Crystal record: Cs2ReF2I4 (I4/mmm)

Cs2ReF2I4 was modelled from Cs2MnF2Cl4 (Fmmm; itself a constructed crystal) by replacing Cl by I, then replacing Mn by Re.

We optimised the atoms and lattice with plane-wave r2SCAN in VASP, keeping the symmetry. We then ran the hybrid HSE06 (VASP) on the result. For comparison we relaxed it with PBEsol (VASP).

Computing times, on virtual CPUs of a shared Intel Xeon server
Method | k-points | One run
r2SCAN (VASP) | 5×5×5 | not given
r2SCAN (GPAW) | 5×5×5 | 26 min on 8 CPUs
PBEsol (VASP) | 5×5×5 | not given
HSE06 (VASP) | 3×3×3 | not given
One run is the wall time to compute the 9-atom cell from scratch, at fixed geometry with those k-points, plus any analysis of its bands, orbitals and charges, which differs between methods.

A machine-learned potential finds that this structure, once disturbed, distorts and gains at least 27 meV per atom. Spin-orbit coupling is left out of the properties listed below, though the crystal holds I and Re. The formation energy's elemental references include the I2 molecule. The spins were started parallel, and another order may lie lower.

Band gap (eV): r2SCAN gives 1.16, HSE06 gives 2.10, PBEsol gives 0.16
Formation energy (eV/atom): r2SCAN gives −1.567, PBEsol gives −1.369
Spin moment per atom (μB): r2SCAN gives 0.33, HSE06 gives 0.33, PBEsol gives 0.33
Volume per atom (Å³): r2SCAN gives 40.05, PBEsol gives 37.75
Harmonic-mean electron mass (m_e): r2SCAN gives 1.083

In r2SCAN the valence edge is mainly Re d; the conduction edge is mainly Re d.

At 0 K, the machine-learned potential PET-OMat-S finds it unstable, with imaginary vibration at the zone centre (down to 25i cm⁻¹).

The crystal is tetragonal (I4/mmm). Its primitive cell in fractional coordinates:
a, b, c = 7.933, 7.933, 8.107 Å; α, β, γ = 59.27°, 59.27°, 61.45°
F 0.1789 0.1789 0.8211
F 0.8211 0.8211 0.1789
I 0.7606 0.2394 0.2394
I 0.2394 0.7606 0.7606
I 0.2394 0.7606 0.2394
I 0.7606 0.2394 0.7606
Re 0 0 0
Cs 0.25 0.25 0.25
Cs 0.75 0.75 0.75